Relaxed crystal structures

Mn2FeReO6 (P21/c), relaxed in r2SCAN+U:
{"group": "P2_1/c", "cell": {"a": 5.214, "b": 5.349, "c": 9.35, "beta": 124.26}, "sites": [["Mn", "4e", 0.2374, 0.0487, 0.7463], ["Fe", "2a", 0, 0, 0], ["Re", "2d", 0.5, 0, 0.5], ["O", "4e", 0.1314, 0.1819, 0.4415], ["O", "4e", 0.2548, 0.7023, 0.4247], ["O", "4e", 0.3936, 0.0711, 0.2705]]}

CuMnMoO5 (C2/c), relaxed in r2SCAN+U:
{"group": "C2/c", "cell": {"a": 9.055, "b": 7.763, "c": 7.027, "beta": 121.99}, "sites": [["Cu", "4a", 0, 0, 0], ["Mn", "4c", 0.25, 0.25, 0], ["Mo", "4e", 0, 0.3566, 0.25], ["O", "4e", 0, 0.8855, 0.25], ["O", "8f", 0.3443, -0.01, 0.0386], ["O", "8f", 0.1057, 0.2141, 0.1571]]}
